Relaxed crystal structures

Al6C3N2 (R-3m), relaxed in r2SCAN+rVV10:
{"group": "R-3m", "cell": {"a": 3.249, "c": 40.19}, "sites": [["C", "3a", 0, 0, 0], ["Al", "6c", 0, 0, 0.3087], ["N", "6c", 0, 0, 0.2636], ["Al", "6c", 0, 0, 0.0873], ["C", "6c", 0, 0, 0.1349], ["Al", "6c", 0, 0, 0.1893]]}

Be4Si2CN4 (I-4m2), relaxed in r2SCAN+rVV10:
{"group": "I-4m2", "cell": {"a": 2.918, "c": 20.671}, "sites": [["Be", "2a", 0, 0, 0], ["Be", "2b", 0, 0, 0.5], ["N", "4f", 0, 0.5, 0.0452], ["Be", "4e", 0, 0, 0.3993], ["N", "4f", 0, 0.5, 0.6481], ["Si", "4e", 0, 0, 0.1962], ["C", "2c", 0, 0.5, 0.25]]}

Be9Si3N10 (Pm), relaxed in r2SCAN+rVV10:
{"group": "Pm", "cell": {"a": 4.95, "b": 2.86, "c": 11.945, "beta": 98.01}, "sites": [["N", "1a", 0, 0, 0], ["N", "1b", 0.4917, 0.5, -0.0073], ["Be", "1a", 0.6865, 0, 0.0698], ["Be", "1b", 0.1881, 0.5, 0.0682], ["N", "1a", 0.7325, 0, 0.207], ["N", "1b", 0.2317, 0.5, 0.208], ["Si", "1a", 0.0751, 0, 0.2544], ["Be", "1b", 0.5864, 0.5, 0.2523], ["N", "1a", 0.1262, 0, 0.4035], ["N", "1b", 0.6296, 0.5, 0.4065], ["Si", "1a", 0.8088, 0, 0.4515], ["Be", "1b", 0.313, 0.5, 0.45], ["N", "1a", 0.8694, 0, 0.6014], ["N", "1b", 0.3661, 0.5, 0.6022], ["Si", "1a", 0.2174, 0, 0.6475], ["Be", "1b", 0.7153, 0.5, 0.6506], ["N", "1a", 0.2608, 0, 0.7958], ["N", "1b", 0.764, 0.5, 0.7998], ["Be", "1a", 0.9217, 0, 0.8048], ["Be", "1b", 0.4438, 0.5, 0.8189], ["Be", "1a", 0.3041, 0, 0.9414], ["Be", "1b", 0.818, 0.5, 0.9405]]}

BeAl5C2N3 (R3m), relaxed in r2SCAN+rVV10:
{"group": "R3m", "cell": {"a": 3.188, "c": 38.368}, "sites": [["C", "3a", 0, 0, 0], ["Al", "3a", 0, 0, 0.6892], ["N", "3a", 0, 0, 0.7382], ["Al", "3a", 0, 0, 0.0865], ["N", "3a", 0, 0, 0.1355], ["Al", "3a", 0, 0, 0.8173], ["N", "3a", 0, 0, 0.8664], ["Al", "3a", 0, 0, 0.2152], ["C", "3a", 0, 0, 0.2668], ["Al", "3a", 0, 0, 0.9401], ["Be", "3a", 0, 0, 0.3135]]}

Be2Al3SiC2N3 (R3m), relaxed in r2SCAN+rVV10:
{"group": "R3m", "cell": {"a": 3.098, "c": 37.699}, "sites": [["C", "3a", 0, 0, 0], ["Be", "3a", 0, 0, 0.691], ["N", "3a", 0, 0, 0.7345], ["Al", "3a", 0, 0, 0.0824], ["N", "3a", 0, 0, 0.1333], ["Al", "3a", 0, 0, 0.8147], ["N", "3a", 0, 0, 0.8656], ["Al", "3a", 0, 0, 0.2138], ["C", "3a", 0, 0, 0.2685], ["Si", "3a", 0, 0, 0.9487], ["Be", "3a", 0, 0, 0.3253]]}

Be3Al9C3N7 (R3m), relaxed in r2SCAN+rVV10:
{"group": "R3m", "cell": {"a": 3.141, "c": 75.901}, "sites": [["C", "3a", 0, 0, 0], ["Al", "3a", 0, 0, 0.3449], ["N", "3a", 0, 0, 0.3697], ["Al", "3a", 0, 0, 0.0441], ["N", "3a", 0, 0, 0.0689], ["Al", "3a", 0, 0, 0.4102], ["N", "3a", 0, 0, 0.4349], ["Al", "3a", 0, 0, 0.1095], ["N", "3a", 0, 0, 0.1343], ["Al", "3a", 0, 0, 0.4755], ["N", "3a", 0, 0, 0.5003], ["Al", "3a", 0, 0, 0.1748], ["N", "3a", 0, 0, 0.1996], ["Al", "3a", 0, 0, 0.5408], ["N", "3a", 0, 0, 0.5656], ["Al", "3a", 0, 0, 0.2403], ["C", "3a", 0, 0, 0.2664], ["Al", "3a", 0, 0, 0.6032], ["Be", "3a", 0, 0, 0.2903], ["C", "3a", 0, 0, 0.6335], ["Be", "3a", 0, 0, 0.9735], ["Be", "3a", 0, 0, 0.6569]]}

Be5Al13C4N11 (P3m1), relaxed in r2SCAN+rVV10:
{"group": "P3m1", "cell": {"a": 3.124, "c": 37.818}, "sites": [["C", "1a", 0, 0, 0], ["Al", "1b", "1/3", "2/3", 0.0234], ["N", "1b", "1/3", "2/3", 0.073], ["Al", "1a", 0, 0, 0.0889], ["N", "1a", 0, 0, 0.1386], ["Al", "1b", "1/3", "2/3", 0.1546], ["N", "1b", "1/3", "2/3", 0.2044], ["Al", "1a", 0, 0, 0.2204], ["N", "1a", 0, 0, 0.2701], ["Al", "1b", "1/3", "2/3", 0.2861], ["N", "1b", "1/3", "2/3", 0.3359], ["Al", "1a", 0, 0, 0.3519], ["N", "1a", 0, 0, 0.4016], ["Al", "1b", "1/3", "2/3", 0.4176], ["N", "1b", "1/3", "2/3", 0.4674], ["Al", "1a", 0, 0, 0.4833], ["N", "1a", 0, 0, 0.5331], ["Al", "1b", "1/3", "2/3", 0.5491], ["N", "1b", "1/3", "2/3", 0.5988], ["Al", "1a", 0, 0, 0.6148], ["N", "1a", 0, 0, 0.6646], ["Al", "1b", "1/3", "2/3", 0.6806], ["N", "1b", "1/3", "2/3", 0.7303], ["Al", "1a", 0, 0, 0.7466], ["C", "1a", 0, 0, 0.799], ["Al", "1b", "1/3", "2/3", 0.806], ["Be", "1a", 0, 0, 0.8471], ["C", "1b", "1/3", "2/3", 0.8668], ["Be", "1c", "2/3", "1/3", 0.8801], ["Be", "1b", "1/3", "2/3", 0.914], ["C", "1c", "2/3", "1/3", 0.9334], ["Be", "1a", 0, 0, 0.9469], ["Be", "1c", "2/3", "1/3", 0.9803]]}

Be4Al3Si5C7N3 (R3m), relaxed in r2SCAN+rVV10:
{"group": "R3m", "cell": {"a": 3.071, "c": 75.805}, "sites": [["C", "3a", 0, 0, 0], ["Al", "3a", 0, 0, 0.346], ["N", "3a", 0, 0, 0.3702], ["Al", "3a", 0, 0, 0.0459], ["N", "3a", 0, 0, 0.0702], ["Al", "3a", 0, 0, 0.4127], ["C", "3a", 0, 0, 0.4388], ["Si", "3a", 0, 0, 0.1133], ["C", "3a", 0, 0, 0.1387], ["Si", "3a", 0, 0, 0.4798], ["C", "3a", 0, 0, 0.5052], ["Si", "3a", 0, 0, 0.1797], ["C", "3a", 0, 0, 0.2051], ["Si", "3a", 0, 0, 0.5463], ["C", "3a", 0, 0, 0.5717], ["Si", "3a", 0, 0, 0.2461], ["N", "3a", 0, 0, 0.2695], ["Be", "3a", 0, 0, 0.6073], ["Be", "3a", 0, 0, 0.2916], ["C", "3a", 0, 0, 0.6336], ["Be", "3a", 0, 0, 0.9746], ["Be", "3a", 0, 0, 0.6577]]}

Be6Al4Si8C11N4 (P3m1), relaxed in r2SCAN+rVV10:
{"group": "P3m1", "cell": {"a": 3.072, "c": 37.843}, "sites": [["C", "1a", 0, 0, 0], ["Al", "1b", "1/3", "2/3", 0.0254], ["N", "1b", "1/3", "2/3", 0.0738], ["Al", "1a", 0, 0, 0.0923], ["C", "1a", 0, 0, 0.1445], ["Si", "1b", "1/3", "2/3", 0.1602], ["C", "1b", "1/3", "2/3", 0.211], ["Si", "1a", 0, 0, 0.2267], ["C", "1a", 0, 0, 0.2775], ["Si", "1b", "1/3", "2/3", 0.2933], ["C", "1b", "1/3", "2/3", 0.3441], ["Si", "1a", 0, 0, 0.3598], ["C", "1a", 0, 0, 0.4106], ["Si", "1b", "1/3", "2/3", 0.4262], ["N", "1b", "1/3", "2/3", 0.4733], ["Al", "1a", 0, 0, 0.4915], ["N", "1a", 0, 0, 0.5399], ["Al", "1b", "1/3", "2/3", 0.5586], ["C", "1b", "1/3", "2/3", 0.6107], ["Si", "1a", 0, 0, 0.6264], ["C", "1a", 0, 0, 0.6772], ["Si", "1b", "1/3", "2/3", 0.693], ["C", "1b", "1/3", "2/3", 0.7438], ["Si", "1a", 0, 0, 0.7595], ["N", "1a", 0, 0, 0.8062], ["Be", "1b", "1/3", "2/3", 0.8153], ["Be", "1a", 0, 0, 0.8506], ["C", "1b", "1/3", "2/3", 0.8678], ["Be", "1c", "2/3", "1/3", 0.8831], ["Be", "1b", "1/3", "2/3", 0.9163], ["C", "1c", "2/3", "1/3", 0.9339], ["Be", "1a", 0, 0, 0.9492], ["Be", "1c", "2/3", "1/3", 0.9822]]}

Be6Al4Si8C11N4 (P3m1), relaxed in HSEsol:
{"group": "P3m1", "cell": {"a": 3.059, "c": 37.663}, "sites": [["C", "1a", 0, 0, 0], ["Al", "1b", "1/3", "2/3", 0.0256], ["N", "1b", "1/3", "2/3", 0.0741], ["Al", "1a", 0, 0, 0.0927], ["C", "1a", 0, 0, 0.1449], ["Si", "1b", "1/3", "2/3", 0.1606], ["C", "1b", "1/3", "2/3", 0.2114], ["Si", "1a", 0, 0, 0.2272], ["C", "1a", 0, 0, 0.2779], ["Si", "1b", "1/3", "2/3", 0.2937], ["C", "1b", "1/3", "2/3", 0.3444], ["Si", "1a", 0, 0, 0.3602], ["C", "1a", 0, 0, 0.411], ["Si", "1b", "1/3", "2/3", 0.4266], ["N", "1b", "1/3", "2/3", 0.4737], ["Al", "1a", 0, 0, 0.492], ["N", "1a", 0, 0, 0.5404], ["Al", "1b", "1/3", "2/3", 0.5592], ["C", "1b", "1/3", "2/3", 0.6114], ["Si", "1a", 0, 0, 0.6271], ["C", "1a", 0, 0, 0.6779], ["Si", "1b", "1/3", "2/3", 0.6937], ["C", "1b", "1/3", "2/3", 0.7444], ["Si", "1a", 0, 0, 0.7601], ["N", "1a", 0, 0, 0.8069], ["Be", "1b", "1/3", "2/3", 0.8161], ["Be", "1a", 0, 0, 0.8511], ["C", "1b", "1/3", "2/3", 0.8682], ["Be", "1c", "2/3", "1/3", 0.8836], ["Be", "1b", "1/3", "2/3", 0.9166], ["C", "1c", "2/3", "1/3", 0.9341], ["Be", "1a", 0, 0, 0.9494], ["Be", "1c", "2/3", "1/3", 0.9823]]}

Be6Al4Si8C11N4 (Cm), relaxed in r2SCAN+rVV10:
{"group": "Cm", "cell": {"a": 46.441, "b": 3.079, "c": 4.355, "beta": 95.22}, "sites": [["C", "2a", 0, 0, 0], ["Be", "2a", 0.497, 0, 0.2636], ["Be", "2a", 0.5016, 0, 0.7632], ["C", "2a", 0.5328, 0, 0.5328], ["Be", "2a", 0.0324, 0, 0.7759], ["Be", "2a", 0.0326, 0, 0.2821], ["C", "2a", 0.0645, 0, 0.0626], ["Be", "2a", 0.5684, 0, 0.3284], ["Be", "2a", 0.5629, 0, 0.8288], ["N", "2a", 0.5983, 0, 0.6279], ["Al", "2a", 0.1015, 0, 0.8802], ["N", "2a", 0.1338, 0, 0.1674], ["Al", "2a", 0.6322, 0, 0.4149], ["N", "2a", 0.6657, 0, 0.697], ["Al", "2a", 0.1668, 0, 0.9476], ["N", "2a", 0.2004, 0, 0.2321], ["Al", "2a", 0.6999, 0, 0.4906], ["C", "2a", 0.7334, 0, 0.8006], ["Si", "2a", 0.2333, 0, 1.0397], ["C", "2a", 0.2659, 0, 0.3315], ["Si", "2a", 0.7662, 0, 0.5819], ["C", "2a", 0.7995, 0, 0.8634], ["Si", "2a", 0.2994, 0, 0.1133], ["C", "2a", 0.3327, 0, 0.3959], ["Si", "2a", 0.8327, 0, 0.6459], ["C", "2a", 0.8659, 0, 0.928], ["Si", "2a", 0.366, 0, 0.178], ["C", "2a", 0.3994, 0, 0.4602], ["Si", "2a", 0.899, 0, 0.7101], ["C", "2a", 0.9321, 0, 0.9938], ["Si", "2a", 0.4329, 0, 0.243], ["C", "2a", 0.4661, 0, 0.5209], ["Si", "2a", 0.964, 0, 0.7652]]}
